Relaxed surfaces of BaSc2Te4 (Pnma)

Miller indices refer to the conventional cell with roughly a = 13.2 Å, b = 4.3 Å, c = 15.7 Å. A slab's termination, or an adsorbate's site, needn't be the most stable one. Unless it was free, the lattice is the bulk crystal's, which may come from another functional.

A (100) slab with H2O added as an adsorbate (Ba8H2OSc16Te32), relaxed in r2SCAN with the first 42 atoms held:
59
Lattice="8.6197 0 0 0 15.6764 0 0 0 28.8982" pbc="T T F"
Ba 1.077 2.8 7.084
Ba 5.387 2.8 7.084
Te 3.232 5.38 7.2
Te 7.542 5.38 7.2
Te 3.232 0.305 8.094
Te 7.542 0.305 8.094
Te 1.077 9.009 8.514
Te 5.387 9.009 8.514
Sc 1.077 6.239 9.065
Sc 5.387 6.239 9.065
Sc 1.077 14.189 9.08
Sc 5.387 14.189 9.08
Te 3.232 12.335 9.415
Te 7.542 12.335 9.415
Te 1.077 3.361 10.354
Te 5.387 3.361 10.354
Sc 3.232 9.481 10.376
Sc 7.542 9.481 10.376
Te 3.232 6.666 11.031
Te 7.542 6.666 11.031
Sc 3.232 1.57 11.086
Sc 7.542 1.57 11.086
Te 1.077 15.32 11.613
Te 5.387 15.32 11.613
Te 1.077 10.166 12.476
Te 5.387 10.166 12.476
Ba 3.232 12.922 13.01
Ba 7.542 12.922 13.01
Ba 1.077 5.084 13.388
Ba 5.387 5.084 13.388
Te 3.232 2.328 13.922
Te 7.542 2.328 13.922
Te 3.232 7.482 14.785
Te 7.542 7.482 14.785
Sc 1.077 9.408 15.312
Sc 5.387 9.408 15.312
Te 1.077 14.504 15.367
Te 5.387 14.504 15.367
Sc 1.077 1.643 16.022
Sc 5.387 1.643 16.022
Te 3.232 11.199 16.044
Te 7.542 11.199 16.044
Te 1.024 4.498 16.917
Te 5.445 4.498 16.912
Sc 7.543 6.389 17.313
Sc 3.232 14.081 17.337
Sc 7.542 14.074 17.331
Sc 3.233 6.315 17.417
Te 3.232 1.189 17.901
Te 7.542 1.168 17.888
Te 1.066 8.159 18.305
Te 5.401 8.158 18.305
Te 1.081 13.222 19.198
Te 5.385 13.223 19.199
Ba 3.234 10.635 19.307
Ba 7.543 10.646 19.311
H 2.488 4.669 19.426
H 4.024 4.697 19.426
O 3.245 5.275 19.455

A (100) slab with H2O added as an adsorbate (Ba8H2OSc16Te32), relaxed in r2SCAN with the first 42 atoms held:
59
Lattice="8.6197 0 0 0 15.6764 0 0 0 28.8982" pbc="T T F"
Ba 1.077 2.8 7.084
Ba 5.387 2.8 7.084
Te 3.232 5.38 7.2
Te 7.542 5.38 7.2
Te 3.232 0.305 8.094
Te 7.542 0.305 8.094
Te 1.077 9.009 8.514
Te 5.387 9.009 8.514
Sc 1.077 6.239 9.065
Sc 5.387 6.239 9.065
Sc 1.077 14.189 9.08
Sc 5.387 14.189 9.08
Te 3.232 12.335 9.415
Te 7.542 12.335 9.415
Te 1.077 3.361 10.354
Te 5.387 3.361 10.354
Sc 3.232 9.481 10.376
Sc 7.542 9.481 10.376
Te 3.232 6.666 11.031
Te 7.542 6.666 11.031
Sc 3.232 1.57 11.086
Sc 7.542 1.57 11.086
Te 1.077 15.32 11.613
Te 5.387 15.32 11.613
Te 1.077 10.166 12.476
Te 5.387 10.166 12.476
Ba 3.232 12.922 13.01
Ba 7.542 12.922 13.01
Ba 1.077 5.084 13.388
Ba 5.387 5.084 13.388
Te 3.232 2.328 13.922
Te 7.542 2.328 13.922
Te 3.232 7.482 14.785
Te 7.542 7.482 14.785
Sc 1.077 9.408 15.312
Sc 5.387 9.408 15.312
Te 1.077 14.504 15.367
Te 5.387 14.504 15.367
Sc 1.077 1.643 16.022
Sc 5.387 1.643 16.022
Te 3.232 11.199 16.044
Te 7.542 11.199 16.044
Te 1.078 4.492 16.978
Te 5.388 4.491 16.977
Sc 3.238 6.346 17.31
Sc 7.537 6.346 17.31
Sc 3.256 14.079 17.327
Sc 7.519 14.079 17.327
Te 3.236 1.172 17.884
Te 7.538 1.172 17.884
Te 1.078 8.125 18.263
Te 5.388 8.142 18.321
Te 5.388 13.18 19.208
Te 1.078 13.32 19.177
Ba 3.189 10.604 19.348
Ba 7.589 10.605 19.349
H 1.083 11.855 21.158
O 1.085 10.902 21.445
H 1.088 10.897 22.408

A (100) slab with H2O added as an adsorbate (Ba8H2OSc16Te32), relaxed in r2SCAN with the first 42 atoms held:
59
Lattice="8.6197 0 0 0 15.6764 0 0 0 28.8982" pbc="T T F"
Ba 1.077 2.8 7.084
Ba 5.387 2.8 7.084
Te 3.232 5.38 7.2
Te 7.542 5.38 7.2
Te 3.232 0.305 8.094
Te 7.542 0.305 8.094
Te 1.077 9.009 8.514
Te 5.387 9.009 8.514
Sc 1.077 6.239 9.065
Sc 5.387 6.239 9.065
Sc 1.077 14.189 9.08
Sc 5.387 14.189 9.08
Te 3.232 12.335 9.415
Te 7.542 12.335 9.415
Te 1.077 3.361 10.354
Te 5.387 3.361 10.354
Sc 3.232 9.481 10.376
Sc 7.542 9.481 10.376
Te 3.232 6.666 11.031
Te 7.542 6.666 11.031
Sc 3.232 1.57 11.086
Sc 7.542 1.57 11.086
Te 1.077 15.32 11.613
Te 5.387 15.32 11.613
Te 1.077 10.166 12.476
Te 5.387 10.166 12.476
Ba 3.232 12.922 13.01
Ba 7.542 12.922 13.01
Ba 1.077 5.084 13.388
Ba 5.387 5.084 13.388
Te 3.232 2.328 13.922
Te 7.542 2.328 13.922
Te 3.232 7.482 14.785
Te 7.542 7.482 14.785
Sc 1.077 9.408 15.312
Sc 5.387 9.408 15.312
Te 1.077 14.504 15.367
Te 5.387 14.504 15.367
Sc 1.077 1.643 16.022
Sc 5.387 1.643 16.022
Te 3.232 11.199 16.044
Te 7.542 11.199 16.044
Te 1.079 4.493 16.977
Te 5.386 4.493 16.977
Sc 3.233 6.348 17.314
Sc 7.542 6.345 17.313
Sc 3.232 14.066 17.326
Sc 7.543 14.089 17.324
Te 3.232 1.162 17.883
Te 7.542 1.177 17.886
Te 1.074 8.133 18.299
Te 5.391 8.134 18.299
Te 1.063 13.228 19.191
Te 5.404 13.229 19.19
Ba 7.543 10.62 19.305
Ba 3.232 10.596 19.384
H 4.014 12.645 21.541
H 2.496 12.647 21.591
O 3.26 12.069 21.757
